Relaxed structures: amorphous SiO2/HfO2 with an oxide layer of 50% Ba and 50% Sn

Each slab has the added oxide between SiO2 below and HfO2 above. Learned potentials melted, quenched and relaxed it. DFT then relaxed only its middle, for up to 12 steps.

A slab (Ba4Hf24O108Si24Sn4), relaxed in r2SCAN:
164
Lattice="10.5 0 0 0 10.5 0 0 0 29" pbc="T T F"
O 2.688 8.373 5.066
O 5.634 8.903 5.106
O 8.114 7.74 5.163
O 8.917 5.226 5.398
O 0.233 7.231 5.388
O 9.83 2.774 5.611
O 2.514 5.866 5.736
O 7.098 3.295 5.815
Si 9.237 6.753 5.826
Si 4.132 8.754 5.768
O 1.936 1.716 5.886
Si 1.753 7.309 5.913
Si 7.04 8.724 5.91
O 4.581 2.198 6.076
Si 8.638 3.799 6.112
O 4.945 4.82 6.057
O 7.721 10.191 6.129
Si 0.407 1.832 6.438
O 3.812 10.216 6.376
O 10.269 0.332 6.482
Si 5.612 3.394 6.48
Si 3.354 1.25 6.587
Si 3.883 5.871 6.631
O 4.424 7.41 6.656
Si 8.854 0.055 7.242
O 9.16 6.843 7.449
O 6.888 8.104 7.432
O 1.863 7.658 7.533
O 8.757 3.938 7.739
O 0.353 2.418 7.976
O 8.46 1.379 8.092
O 5.71 3.415 8.084
O 3.043 1.366 8.156
O 3.432 5.638 8.186
Si 8.254 7.881 8.303
O 9.001 9.326 8.286
Si 9.342 2.672 8.57
Si 2.546 6.866 8.811
Si 2.785 2.1 9.571
Si 5.612 3.044 9.665
O 2.12 3.572 9.659
O 1.417 6.091 9.678
O 7.874 7.49 9.803
O 3.381 7.83 9.816
O 6.829 2.085 10.129
O 4.295 2.251 10.125
O 9.426 2.65 10.138
O 1.922 1.165 10.559
O 5.641 4.354 10.629
Si 1.593 4.766 10.593
Si 8.136 2.339 11.076
O 5.642 8.289 11.129
Si 7.153 7.645 11.248
Si 3.995 8.368 11.239
O 3.823 10.017 11.343
O 0.22 4.511 11.475
Si 2.411 0.221 11.776
O 7.944 3.777 11.787
O 6.962 6.192 11.837
Si 6.616 4.664 11.885
O 2.443 5.086 11.989
O 8.38 1.187 12.105
O 1.295 9.644 12.121
O 8.013 8.449 12.34
O 3.346 7.786 12.592
Si 0.939 5.215 12.81
Ba 6.305 10.462 12.928
O 0.456 6.735 12.973
O 2.62 1.223 13.083
O 6.101 4.388 13.402
Ba 10.38 1.944 13.485
Sn 1.567 8.285 13.607
O 0.977 4.319 14.121
Sn 8.581 7.741 14.224
O 10.12 8.982 14.217
O 8.487 5.742 14.252
Si 7.257 4.706 14.626
O 4.474 0.533 14.726
Si 2.89 0.737 14.679
Ba 3.585 4.375 14.836
O 6.738 7.997 14.817
O 8.042 3.319 14.903
O 1.864 9.985 14.878
O 7.099 0.541 15.285
O 1.811 7.361 15.387
O 2.431 1.855 15.728
O 6.279 5.301 15.732
O 9.835 1.002 15.773
O 4.468 8.662 15.961
Hf 0.016 9.684 16.194
Sn 8.085 1.899 16.347
O 9.298 8.006 16.405
Ba 10.39 5.221 16.496
Hf 5.897 7.226 16.481
Hf 5.511 10.472 16.457
O 4.085 6.095 16.789
Sn 2.924 7.87 17.037
O 2.074 3.811 17.286
O 6.341 1.832 17.441
O 6.721 9.145 17.37
O 3.903 0.343 17.644
O 8.91 3.201 17.562
O 1.558 9.472 17.595
Hf 2.407 1.864 17.896
O 7.347 6.631 17.86
O 1.812 6.489 18.042
O 9.586 10.083 18.053
Hf 8.382 8.469 18.297
Hf 3.392 4.851 18.401
O 4.431 8.107 18.523
O 3.95 2.837 18.629
O 0.504 1.684 18.924
O 5.307 4.792 19.151
O 10.305 4.878 19.249
Hf 6.008 2.507 19.355
Hf 9.526 2.988 19.436
O 10.188 8.044 19.409
Hf 0.721 9.871 19.471
Hf 4.073 9.874 19.513
Hf 6.643 6.133 19.66
O 2.484 0.614 19.8
Hf 0.854 6.418 19.803
O 5.408 0.779 19.873
O 7.911 1.788 19.852
O 7.775 4.611 20.045
O 7.465 8.048 20.039
O 2.414 4.982 20.082
O 2.221 8.428 20.053
O 4.042 2.947 21.649
O 4.048 6.439 21.649
O 9.297 6.442 21.649
O 9.293 2.939 21.652
O 4.047 9.937 21.652
O 9.296 9.939 21.651
O 1.517 2.94 21.847
O 6.767 2.941 21.846
O 1.523 6.442 21.841
O 6.772 6.442 21.848
O 1.52 9.941 21.847
O 6.77 9.94 21.843
Hf 2.633 1.191 22.136
Hf 7.884 1.191 22.135
Hf 2.636 4.692 22.133
Hf 7.884 4.691 22.135
Hf 2.639 8.192 22.135
Hf 7.889 8.191 22.136
Hf 0.047 2.939 23.235
Hf 5.296 2.941 23.233
Hf 0.054 6.441 23.231
Hf 5.301 6.44 23.235
Hf 0.051 9.938 23.235
Hf 5.304 9.939 23.233
O 4.007 1.196 23.604
O 9.256 1.191 23.608
O 4.004 4.694 23.61
O 9.257 4.694 23.606
O 4.012 8.19 23.609
O 9.263 8.192 23.609
O 1.197 1.19 23.662
O 6.447 1.189 23.658
O 1.197 4.691 23.656
O 6.446 4.689 23.66
O 1.204 8.189 23.658
O 6.453 8.192 23.661

A slab (Ba4Hf24O108Si24Sn4), relaxed in r2SCAN:
164
Lattice="10.5 0 0 0 10.5 0 0 0 30" pbc="T T F"
O 8.064 9.692 5.423
O 6.904 7.275 5.664
O 8.141 2.042 5.864
O 1.685 6.778 5.934
O 9.667 7.594 5.939
O 1.143 9.414 5.928
O 4.306 6.373 6.061
Si 8.178 8.204 6.128
O 1.596 1.596 6.242
O 2.412 4.269 6.302
Si 8.206 0.493 6.418
Si 0.683 7.931 6.462
O 10.346 3.455 6.617
Si 2.838 5.842 6.588
Si 5.647 7.048 6.716
Si 0.858 0.258 6.81
O 9.749 0.4 6.932
Si 1.409 3.101 6.875
Si 8.802 3.103 6.941
O 8.108 4.556 7.116
O 5.395 8.51 7.446
O 6.993 0.261 7.513
O 7.948 8.412 7.749
O 6.148 6.028 7.865
O 0.767 7.976 8.092
O 2.857 6.079 8.182
Si 6.639 9.309 8.181
O 8.52 2.298 8.337
O 1.36 10.481 8.333
Si 7.375 5.182 8.433
O 1.627 2.932 8.462
O 8.541 6.107 9.205
Si 0.899 9.18 9.183
O 6.852 3.969 9.367
Si 7.415 2.466 9.546
O 6.026 1.636 9.699
Si 2.33 5.826 9.696
O 0.697 5.948 9.703
O 6.701 9.37 9.767
O 3.353 1.785 9.946
Si 2.27 2.958 9.926
Si 9.804 6.787 10.009
O 10.019 8.486 9.979
O 2.955 4.393 10.098
O 1.923 9.172 10.415
Si 4.737 1.395 10.663
O 8.28 2.173 10.867
O 2.908 6.741 10.873
O 5.259 7.647 11.002
O 4.641 10.318 10.96
O 1.16 2.9 11.109
Si 5.8 9.169 11.109
O 9.549 6.512 11.593
O 4.767 2.262 12.032
Si 4.066 7.108 11.97
Si 1.976 8.98 12.029
Si 8.351 2.707 12.396
Si 0.694 3.552 12.521
O 9.593 3.73 12.532
O 6.54 9.374 12.489
O 1.731 0.004 12.56
O 0.929 7.88 12.635
O 3.417 8.532 12.596
O 6.979 3.485 12.756
O 1.119 5.119 12.833
Si 0.071 6.44 12.893
Ba 8.938 9.19 12.927
O 4.401 6.223 13.209
O 8.724 1.452 13.308
Si 5.613 2.764 13.325
O 1.218 2.453 13.644
Si 1.408 0.832 13.923
O 9.703 6.592 14.194
O 6.059 1.534 14.267
O 0.062 0.133 14.468
O 4.877 3.621 14.464
Ba 4.944 9.822 14.557
O 2.504 0.517 15.094
Sn 9.092 1.284 15.301
O 7.877 10.213 15.275
Ba 3.522 5.554 15.453
O 8.021 2.87 15.834
Hf 6.055 2.654 16.11
Ba 7.902 5.887 16.098
O 5.783 8.171 16.693
O 1.179 8.326 16.728
O 5.586 0.837 16.808
O 0.006 1.144 16.799
O 5.513 4.5 16.764
Sn 1.548 10.244 16.767
O 8.8 8.175 17.047
Hf 7.357 9.495 17.012
O 3.089 10.425 18.066
O 8.393 0.115 18.313
Hf 10.39 7.83 18.312
O 9.183 6.02 18.399
O 3.919 6.243 18.358
O 6.357 2.734 18.481
O 3.863 2.822 18.492
O 1.151 6.121 18.498
O 9.048 2.978 18.595
O 6.517 6.241 18.615
O 1.063 2.911 18.675
Sn 5.196 7.816 18.693
O 0.593 9.878 18.699
Hf 4.968 1.098 18.8
Hf 5.108 4.521 18.817
O 6.053 9.689 18.776
Hf 10.145 1.265 18.95
Sn 10.336 4.519 19.093
O 8.861 8.209 19.843
O 3.595 8.251 19.867
Hf 2.491 6.365 20.009
Hf 2.267 9.86 20.025
Hf 2.522 2.822 20.094
Hf 7.658 2.85 20.116
Hf 7.848 6.388 20.116
Hf 7.652 9.892 20.151
O 3.579 0.987 20.319
O 3.597 4.607 20.256
O 1.133 8.017 20.435
O 1.062 1.117 20.517
O 6.291 1.109 20.494
O 8.853 1.121 20.509
O 6.314 4.492 20.509
O 8.848 4.609 20.519
O 1.145 4.62 20.614
O 6.384 7.991 20.565
O 2.232 2.833 22.202
O 7.488 2.83 22.211
O 2.237 6.329 22.202
O 7.488 6.323 22.207
O 2.232 9.826 22.202
O 7.482 9.833 22.209
O 4.958 2.829 22.396
O 10.208 2.833 22.407
O 4.96 6.329 22.404
O 10.209 6.333 22.399
O 4.956 9.832 22.404
O 10.202 9.829 22.394
Hf 0.818 1.079 22.682
Hf 6.073 1.081 22.694
Hf 0.823 4.583 22.688
Hf 6.075 4.579 22.69
Hf 0.822 8.083 22.684
Hf 6.07 8.081 22.69
Hf 3.485 2.829 23.786
Hf 8.736 2.83 23.797
Hf 3.484 6.328 23.79
Hf 8.738 6.33 23.792
Hf 3.482 9.829 23.789
Hf 8.736 9.829 23.791
O 2.185 1.079 24.155
O 4.627 1.084 24.215
O 7.438 1.084 24.17
O 9.88 1.075 24.21
O 2.187 4.585 24.165
O 4.629 4.575 24.209
O 7.439 4.579 24.168
O 9.882 4.585 24.215
O 2.189 8.081 24.159
O 4.63 8.079 24.215
O 7.441 8.079 24.161
O 9.883 8.082 24.212

A slab (Ba4Hf24O108Si24Sn4), relaxed in r2SCAN:
164
Lattice="10.5 0 0 0 10.5 0 0 0 30" pbc="T T F"
O 3.106 8.949 5.438
O 0.48 10.253 5.467
O 5.95 8.423 5.589
O 4.925 0.256 5.918
O 8.492 9.428 6.026
Si 4.584 9.181 6.116
O 8.967 1.576 6.167
Si 1.683 9.349 6.161
Si 9.61 0.079 6.345
O 7.892 6.78 6.264
Si 7.364 8.308 6.433
O 0.907 7.991 6.554
O 6.48 2.259 6.681
O 8.209 4.13 6.857
O 10.202 5.732 6.977
Si 5.309 1.259 7.122
Si 8.014 2.541 7.089
Si 8.597 5.654 7.208
O 3.987 2.076 7.491
O 2.145 10.183 7.473
Si 0.682 6.831 7.633
O 4.511 8.769 7.71
O 10.131 0.107 7.903
O 2.105 6.207 8.004
O 7.072 8.589 8.017
O 5.833 0.377 8.385
Si 1.116 0.447 8.466
O 1.533 2.036 8.451
O 8.243 2.182 8.661
Si 3.064 2.583 8.689
Si 5.747 9.278 8.655
O 3.358 4.165 8.757
O 8.265 6.064 8.758
O 0.012 7.313 9.037
Si 2.675 5.5 9.324
Si 9.126 6.948 9.8
O 1.384 10.36 9.932
O 1.286 4.893 9.986
O 3.578 2.101 10.142
Si 8.647 2.197 10.239
O 5.774 8.787 10.2
O 3.378 6.505 10.319
O 9.493 3.555 10.379
O 8.347 8.175 10.521
O 7.199 2.015 10.931
Si 0.014 4.681 10.924
O 9.572 6.02 11.04
O 9.494 1.072 11.102
Si 6.954 8.55 11.304
O 2.929 8.833 11.435
Si 1.896 10.061 11.433
O 5.094 0.663 11.654
Si 3.864 1.699 11.666
Si 2.979 7.221 11.753
Si 6.612 0.997 12.047
O 2.595 0.838 12.141
O 7.23 9.968 12.077
O 0.542 9.915 12.342
O 0.522 4.426 12.378
O 6.723 7.32 12.367
Si 10.076 0.749 12.621
O 4.237 6.728 12.646
O 1.675 6.869 12.552
O 4.253 2.871 12.721
O 0.368 2.022 13.171
O 6.009 4.719 13.166
Si 5.679 6.347 13.276
Ba 9.849 7.558 13.338
O 6.614 1.946 13.385
Si 5.569 3.209 13.674
Si 0.499 3.554 13.724
O 9.127 0.276 13.829
O 1.9 3.74 14.439
O 9.705 4.185 14.505
O 5.564 6.738 14.798
Ba 2.672 6.05 15.048
O 5.276 3.082 15.273
O 0.631 7.284 15.45
O 8.779 8.811 15.588
Sn 9.423 0.261 15.862
O 10.328 2.017 16.149
Ba 2.555 2.169 16.224
Ba 6.416 8.419 16.362
Sn 9.671 3.925 16.477
O 7.655 0.546 16.782
Sn 6.287 2.099 16.861
O 7.736 3.509 16.95
O 0.972 4.695 16.918
Hf 9.91 7.681 16.868
O 4.735 0.78 16.973
O 8.584 6.049 16.973
O 0.442 9.882 16.965
O 5.845 3.916 18.491
O 8.991 8.859 18.46
O 9.654 4.121 18.649
Hf 7.647 5.074 18.581
O 6.034 6.503 18.634
O 0.023 6.868 18.599
O 2.727 9.303 18.638
O 2.538 1.298 18.694
O 2.861 3.942 18.673
O 2.811 6.488 18.731
O 6.127 9.336 18.731
O 6.325 1.39 18.827
O 9.673 1.089 18.876
Hf 1.099 5.157 18.895
Sn 0.958 10.491 18.87
Hf 4.363 10.497 18.96
Hf 7.884 10.449 19.15
Hf 4.389 5.214 19.209
Hf 9.654 2.636 20.238
O 7.824 3.767 20.242
Hf 9.624 7.791 20.215
Hf 2.614 7.895 20.209
Hf 6.168 7.883 20.243
Hf 2.641 2.607 20.28
Hf 6.139 2.692 20.338
O 0.782 9.041 20.26
O 0.921 3.739 20.39
O 7.999 6.441 20.367
O 4.4 8.975 20.451
O 4.396 1.23 20.613
O 0.955 1.25 20.707
O 4.425 3.802 20.672
O 7.871 9.044 20.652
O 7.927 1.278 20.764
O 0.988 6.484 20.766
O 4.468 6.498 20.758
O 2.678 2.377 22.367
O 6.179 2.376 22.371
O 9.679 2.377 22.37
O 2.68 7.628 22.376
O 6.179 7.624 22.374
O 9.682 7.628 22.373
O 2.682 5.101 22.566
O 6.181 5.098 22.567
O 9.682 5.101 22.571
O 2.682 10.349 22.569
O 6.182 10.348 22.565
O 9.681 10.349 22.567
Hf 0.93 0.964 22.852
Hf 4.433 0.962 22.851
Hf 7.932 0.964 22.854
Hf 0.932 6.216 22.858
Hf 4.432 6.215 22.856
Hf 7.932 6.213 22.855
Hf 2.681 3.626 23.953
Hf 6.181 3.626 23.957
Hf 9.681 3.626 23.956
Hf 2.68 8.878 23.961
Hf 6.181 8.877 23.957
Hf 9.681 8.877 23.958
O 0.931 2.331 24.324
O 4.431 2.33 24.322
O 7.932 2.33 24.328
O 0.93 7.582 24.332
O 4.433 7.581 24.329
O 7.931 7.581 24.327
O 0.934 4.771 24.38
O 4.431 4.772 24.381
O 7.93 4.771 24.383
O 0.93 10.025 24.38
O 4.432 10.023 24.381
O 7.929 10.022 24.382

A slab (Ba4Hf24O108Si24Sn4), relaxed in r2SCAN:
164
Lattice="10.5 0 0 0 10.5 0 0 0 30" pbc="T T F"
O 5.563 3.87 5.401
O 8.309 4.967 5.415
O 2.836 3.386 5.635
O 0.028 6.51 5.674
O 0.514 9.245 5.79
O 0.252 3.848 5.898
O 1.137 1.319 6.093
Si 7.028 4.199 6.103
Si 9.777 5.136 6.137
O 6.629 0.207 6.295
O 9.182 0.542 6.314
O 7.637 2.713 6.311
Si 4.324 3.213 6.277
O 4.456 1.588 6.406
Si 1.472 2.885 6.371
Si 0.607 7.782 6.504
O 4.326 9.26 6.454
Si 0.201 0.11 6.625
Si 5.103 0.162 6.847
Si 7.81 1.194 6.811
O 2.194 7.564 6.823
O 6.644 5.121 7.398
Si 3.623 8.075 7.393
O 4.559 6.758 7.607
O 4.365 4.037 7.699
O 9.522 5.233 7.724
O 10.154 7.907 7.828
O 1.792 2.909 7.963
Si 5.218 5.362 8.166
O 0.399 10.289 8.247
O 7.838 1.337 8.412
O 5.194 0.178 8.455
O 3.38 8.829 8.819
Si 10.381 8.952 9.06
O 10.332 1.95 9.331
O 8.442 3.775 9.328
Si 9.515 5.025 9.327
Si 8.757 2.205 9.447
Si 1.115 2.943 9.44
O 8.78 9.119 9.508
O 0.513 4.42 9.737
O 5.181 5.477 9.767
Si 5.492 0.715 9.921
O 6.059 2.249 9.972
O 9.145 6.175 10.337
Sn 2.755 7.654 10.335
O 0.71 8.789 10.472
O 6.636 10.268 10.598
O 4.114 0.915 10.743
O 2.034 2.483 10.697
Si 7.783 9.135 10.804
O 8.394 1.949 11.02
Si 6.927 2.592 11.297
Si 5.246 4.838 11.264
O 6.791 7.905 11.327
Si 3.43 2.174 11.542
O 4.17 3.663 11.463
O 6.737 4.206 11.506
O 4.049 8.443 11.661
O 8.928 9.23 11.973
Si 0.054 9.137 12.087
O 5.183 6.118 12.27
Si 5.41 7.767 12.258
O 6.307 1.841 12.566
O 0.783 10.384 12.684
Ba 8.326 5.954 12.835
O 0.5 7.742 12.809
O 3.234 1.685 13.056
Ba 0.511 2.572 13.7
O 8.364 3.156 13.732
O 5.612 8.401 13.714
O 0.065 5.308 13.768
Si 7.137 2.149 13.947
O 2.441 6.533 14.05
Si 0.792 6.686 14.073
Ba 2.783 9.573 14.25
O 3.25 3.906 14.312
O 7.601 0.736 14.574
O 8.23 8.468 14.699
O 6.058 2.862 14.934
Si 3.057 5.33 15.015
Sn 4.116 2.213 15.088
O 4.916 0.296 15.219
Hf 6.569 9.578 15.188
O 0.327 7.485 15.41
O 2.317 1.413 15.621
O 4.489 5.851 15.559
O 0.141 10.329 15.956
O 1.876 5.133 16.114
Hf 9.493 8.804 16.141
O 10.388 2.826 16.547
O 6.415 8.05 16.834
O 7.754 10.061 16.891
Ba 7.802 2.275 17.041
O 4.37 2.915 16.988
Hf 1.056 1.24 17.122
Sn 4.969 6.777 17.181
Hf 0.77 4.378 17.526
O 3.607 8.112 17.464
O 9.347 8.431 18.245
O 1.857 2.793 18.265
O 9.603 5.192 18.298
O 1.962 10.267 18.372
O 5.146 5.28 18.491
O 9.88 0.683 18.588
Hf 3.721 3.627 18.641
Hf 7.221 9.068 18.618
O 2.271 5.228 18.729
O 5.407 9.997 18.806
Hf 3.503 9.116 19.197
Sn 0.318 9.401 19.187
O 6.747 7.356 19.421
O 7.257 1.739 19.527
O 1.622 8.031 19.749
O 4.519 2.379 19.883
O 9.587 3.034 20.091
Hf 9.205 4.905 20.179
O 4.04 7.421 20.215
Hf 5.58 0.861 20.371
Hf 9.038 1.183 20.369
Hf 5.615 6.07 20.395
Hf 2.278 6.239 20.426
O 7.482 10.083 20.665
O 3.874 4.94 20.873
O 7.29 4.947 20.865
O 0.494 5.278 20.918
O 0.032 10.237 20.913
O 3.95 10.188 20.894
O 2.123 0.972 22.521
O 5.628 0.969 22.52
O 9.126 0.973 22.521
O 2.132 6.222 22.534
O 5.63 6.221 22.534
O 9.133 6.226 22.54
O 2.127 3.695 22.726
O 5.63 3.694 22.723
O 9.129 3.699 22.729
O 2.131 8.942 22.718
O 5.629 8.94 22.719
O 9.13 8.945 22.727
Hf 0.38 4.813 23.022
Hf 3.879 4.81 23.014
Hf 7.379 4.812 23.02
Hf 0.381 10.06 23.003
Hf 3.88 10.058 23.001
Hf 7.378 10.058 23.005
Hf 2.126 2.22 24.109
Hf 5.627 2.22 24.108
Hf 9.126 2.22 24.11
Hf 2.133 7.476 24.116
Hf 5.63 7.474 24.117
Hf 9.132 7.477 24.123
O 0.374 0.925 24.478
O 3.877 0.927 24.472
O 7.376 0.926 24.477
O 0.377 3.367 24.543
O 3.877 3.368 24.538
O 7.376 3.367 24.542
O 0.387 6.179 24.498
O 3.882 6.179 24.489
O 7.38 6.179 24.495
O 0.384 8.623 24.536
O 3.881 8.624 24.537
O 7.378 8.622 24.538

A slab (Ba4Hf24O108Si24Sn4), relaxed in r2SCAN:
164
Lattice="10.5 0 0 0 10.5 0 0 0 30" pbc="T T F"
O 8.124 0.929 5.469
O 7.974 6.078 5.613
O 0.269 1.223 5.741
O 9.106 3.44 5.669
O 7.489 8.835 5.686
O 5.513 0.102 5.782
Si 9.298 1.867 6.107
Si 7.098 10.354 6.13
O 2.879 0.58 6.281
O 4.642 2.486 6.374
Si 8.251 4.642 6.391
O 5.643 7.14 6.406
Si 7.268 7.373 6.366
O 1.047 9.253 6.545
O 6.774 4.021 6.591
O 4.247 4.987 6.628
Si 1.318 0.357 6.661
Si 4.408 0.924 6.665
O 2.831 7.26 6.725
Si 4.265 6.544 7.048
Si 5.257 3.793 7.06
Si 1.547 7.996 7.452
O 7.22 0.104 7.742
O 9.171 1.807 7.727
O 0.276 7.023 7.734
O 9.016 5.047 7.78
O 8.074 7.434 7.8
O 1.049 0.831 8.198
O 4.71 0.629 8.255
Si 9.333 6.546 8.354
O 5.75 8.758 8.559
O 5.366 3.629 8.673
O 4.401 6.579 8.67
Si 6.03 10.327 8.796
Si 10.263 1.562 8.879
O 2.059 8.61 8.859
O 2.837 3.448 9.232
O 0.22 3.057 9.34
Si 5.091 7.719 9.579
Si 4.29 3.631 9.901
O 9.286 6.459 9.973
O 9.942 0.715 10.212
Si 1.511 3.441 10.225
O 6.422 0.304 10.267
Si 2.546 8.616 10.386
O 4.167 8.774 10.435
O 6.084 6.912 10.523
O 10.064 8.739 10.702
O 1.437 4.99 10.772
O 4.693 2.349 10.859
O 4.093 4.921 10.918
O 1.818 9.906 11.055
O 2.43 7.225 11.178
Si 0.147 10.15 11.23
Si 9.457 7.378 11.314
Si 5.845 1.325 11.367
O 1.574 2.6 11.576
Si 2.729 5.668 11.559
O 7.072 2.228 11.903
Si 6.662 6.877 12.015
O 7.984 7.807 11.967
O 7.061 5.375 12.439
O 5.199 0.415 12.563
O 10.231 6.8 12.569
O 10.499 10.435 12.781
O 2.683 5.478 13.139
O 5.586 7.51 13.057
Ba 2.437 1.026 13.209
Sn 6.712 3.636 13.171
Ba 0.303 4.484 13.273
Sn 5.55 9.347 13.71
O 4.995 3.371 14.049
O 8.287 3.386 14.25
Ba 9.984 8.628 14.559
O 3.821 9.372 14.576
O 7.093 9.332 14.892
O 6.283 1.531 15.43
Si 5.025 2.552 15.486
O 10.433 2.825 15.543
O 3.701 1.651 15.616
Ba 3.373 6.29 15.617
O 1.462 0.263 15.722
Si 8.957 3.533 15.715
O 9.056 5.149 15.915
O 0.934 6.108 15.981
O 9.07 0.097 16.168
Hf 7.12 0.097 16.439
Sn 3.375 10.278 16.356
O 5.16 3.662 16.623
Sn 0.094 1.185 16.756
Si 10.105 6.014 16.856
O 2.528 8.527 16.892
O 8.266 2.834 16.971
O 9.472 7.503 17.151
O 5.272 9.749 17.151
O 10.159 5.145 18.29
O 3.013 0.296 18.359
O 10.46 2.231 18.425
O 4.22 5.527 18.382
O 0.131 10.138 18.448
O 7.522 10.203 18.493
Hf 5.466 3.934 18.583
O 7.281 4.945 18.633
O 7.164 7.744 18.669
Hf 1.933 8.995 18.72
Hf 8.754 3.447 18.915
Hf 9.088 8.598 18.853
Hf 5.539 8.853 19.05
O 6.939 2.433 19.134
O 0.614 7.632 19.252
O 3.623 8.087 19.35
O 4.372 2.59 19.466
Hf 7.398 0.845 20.206
Hf 0.222 0.982 20.155
Hf 3.387 1.153 20.192
Hf 0.144 5.947 20.169
Hf 3.874 6.214 20.182
Hf 7.212 6.24 20.175
O 8.972 7.26 20.358
O 1.768 2.15 20.486
O 9.02 2.076 20.464
O 5.498 10.326 20.455
O 8.988 4.728 20.628
O 5.478 4.865 20.618
O 2.018 5.324 20.561
O 5.591 7.42 20.561
O 1.871 10.021 20.61
O 9.005 10 20.601
O 0.215 0.73 22.296
O 3.715 0.737 22.292
O 7.215 0.737 22.294
O 0.219 5.98 22.3
O 3.716 5.988 22.297
O 7.215 5.989 22.3
O 0.217 3.454 22.49
O 3.716 3.462 22.493
O 7.219 3.463 22.488
O 0.216 8.704 22.481
O 3.717 8.71 22.495
O 7.215 8.711 22.493
Hf 1.966 4.575 22.782
Hf 5.467 4.579 22.778
Hf 8.97 4.577 22.781
Hf 1.965 9.824 22.774
Hf 5.465 9.827 22.78
Hf 8.967 9.826 22.775
Hf 0.215 1.986 23.881
Hf 3.715 1.989 23.878
Hf 7.216 1.993 23.877
Hf 0.216 7.241 23.879
Hf 3.715 7.239 23.884
Hf 7.215 7.242 23.884
O 1.965 0.694 24.246
O 5.463 0.699 24.249
O 8.965 0.696 24.248
O 1.964 3.136 24.31
O 5.468 3.139 24.302
O 8.966 3.138 24.307
O 1.969 5.947 24.254
O 5.464 5.948 24.252
O 8.966 5.948 24.253
O 1.961 8.389 24.305
O 5.466 8.39 24.312
O 8.97 8.391 24.304

A slab (Ba4Hf24O108Si24Sn4), relaxed in r2SCAN:
164
Lattice="10.5 0 0 0 10.5 0 0 0 30" pbc="T T F"
O 0.847 8.879 5.303
O 0.932 1.259 5.518
O 0.265 6.257 5.629
O 2.784 7.264 5.645
Si 1.23 7.497 6.073
O 1.045 3.868 6.223
Si 0.783 10.255 6.154
O 8.918 4.305 6.292
O 5.348 8.243 6.255
O 4.71 5.647 6.383
Si 10.377 4.962 6.536
Si 4.135 7.156 6.502
Si 1.398 2.364 6.647
O 9.794 10.191 6.75
O 8.168 1.87 6.873
O 2.973 2.084 6.949
O 4.761 0.127 7.039
O 6.418 3.913 7.07
Si 7.937 3.423 7.247
O 2.071 10.156 7.172
Si 5.804 9.42 7.323
O 7.31 9.97 7.255
Si 8.584 0.428 7.497
Si 3.33 0.616 7.578
Si 5.347 4.935 7.698
O 1.03 7.616 7.702
O 0.608 2.029 8.028
O 10.328 5.417 8.098
O 3.703 7.353 8.06
O 4.253 4.157 8.607
O 5.888 6.121 8.72
O 8.192 3.64 8.82
O 5.713 8.797 8.827
Si 0.256 6.779 8.867
O 9.165 0.664 9.019
Si 4.938 7.411 9.117
O 3.46 0.611 9.186
Si 10.432 1.604 9.433
O 9.538 7.607 9.563
O 1.274 6.342 10.021
Si 4.085 3.555 10.116
O 0.993 0.741 10.29
O 2.62 2.764 10.337
O 10.048 2.906 10.348
Si 8.726 3.892 10.316
Si 2.56 1.137 10.427
O 5.234 2.596 10.578
O 9.05 5.407 10.741
O 4.62 7.327 10.685
O 3.742 4.864 11.036
Si 9.221 7.043 11.081
Ba 6.038 0.368 11.276
O 7.778 3.392 11.538
O 7.888 7.815 11.6
O 3.204 0.416 11.698
Si 4.594 6.061 11.733
O 6.079 5.426 11.91
Ba 1.224 4.799 12.005
O 10.392 7.138 12.169
Si 7.017 4.347 12.645
Si 7.544 8.604 13.034
O 8.034 10.127 12.957
O 3.837 6.404 13.087
O 5.934 8.589 13.233
Si 3.23 0.102 13.341
O 3.311 9.035 13.523
O 6.292 3.214 13.574
O 8.081 5.127 13.585
O 4.568 0.953 13.732
O 2.944 3.461 13.812
O 1.778 0.609 13.903
O 10.323 3.022 13.927
O 8.265 7.716 14.205
Ba 0.781 8.313 14.211
Sn 4.639 2.781 14.496
Sn 4.615 7.668 14.504
Ba 8.306 1.577 14.736
Sn 1.441 2.42 14.677
Si 7.681 6.261 14.736
O 6.072 6.242 14.832
O 2.936 7.493 15.637
O 8.532 6.014 16.071
O 3.403 10.308 16.146
O 4.897 2.472 16.384
O 9.291 9.828 16.397
O 2.05 2.554 16.481
O 5.233 8.223 16.534
O 7.625 3.439 16.723
O 6.917 0.671 16.862
O 0.755 7.996 17.197
Hf 3.051 8.694 17.253
Hf 3.387 1.348 17.408
Si 0.015 9.451 17.354
O 1.233 10.483 17.55
Hf 8.201 5.073 17.79
Si 5.625 7.411 17.917
Hf 6.585 2.326 17.995
O 6.359 5.981 17.961
Hf 7.796 9.937 18.058
O 10.308 5.104 18.28
O 4.118 7.326 18.583
O 6.598 8.511 18.7
O 3.816 10.152 18.651
O 4.749 2.255 18.837
O 9.766 9.399 18.834
O 10.212 2.121 19.044
O 2.186 2.036 19.064
O 8.735 6.671 19.145
Hf 0.39 7.126 19.181
O 7.617 0.949 19.327
O 7.675 3.57 19.324
Hf 0.887 3.81 19.454
O 1.869 5.889 19.586
O 1.793 8.726 19.616
Hf 0.886 0.372 19.665
Hf 8.818 2.26 20.481
Hf 3.652 9.358 20.512
Hf 3.666 2.176 20.571
Hf 3.635 5.624 20.618
O 2.419 3.867 20.778
O 2.35 0.449 20.972
O 10.094 3.853 20.981
O 4.848 4.084 21.005
Sn 8.166 7.172 20.962
O 4.845 0.467 21.079
O 9.989 0.615 21.071
O 4.511 7.471 21.097
O 10.175 7.461 21.064
O 3.572 2.255 22.689
O 8.819 2.253 22.686
O 3.567 5.747 22.691
O 8.817 5.747 22.693
O 3.571 9.246 22.692
O 8.819 9.244 22.691
O 0.845 2.249 22.886
O 6.096 2.248 22.881
O 0.842 5.748 22.895
O 6.094 5.747 22.888
O 0.845 9.246 22.889
O 6.095 9.247 22.886
Hf 4.983 0.498 23.175
Hf 10.233 0.498 23.173
Hf 4.979 3.997 23.174
Hf 10.23 3.998 23.178
Hf 4.98 7.495 23.175
Hf 10.23 7.497 23.181
Hf 2.317 2.248 24.273
Hf 7.567 2.248 24.27
Hf 2.316 5.746 24.278
Hf 7.565 5.746 24.276
Hf 2.316 9.246 24.276
Hf 7.565 9.246 24.274
O 3.61 0.5 24.645
O 8.859 0.5 24.64
O 3.608 3.997 24.648
O 8.859 3.996 24.65
O 3.607 7.497 24.646
O 1.17 0.498 24.699
O 6.42 0.499 24.699
O 1.167 3.996 24.705
O 6.417 3.996 24.699
O 1.167 7.5 24.709
O 6.417 7.498 24.702
O 8.857 7.497 24.651
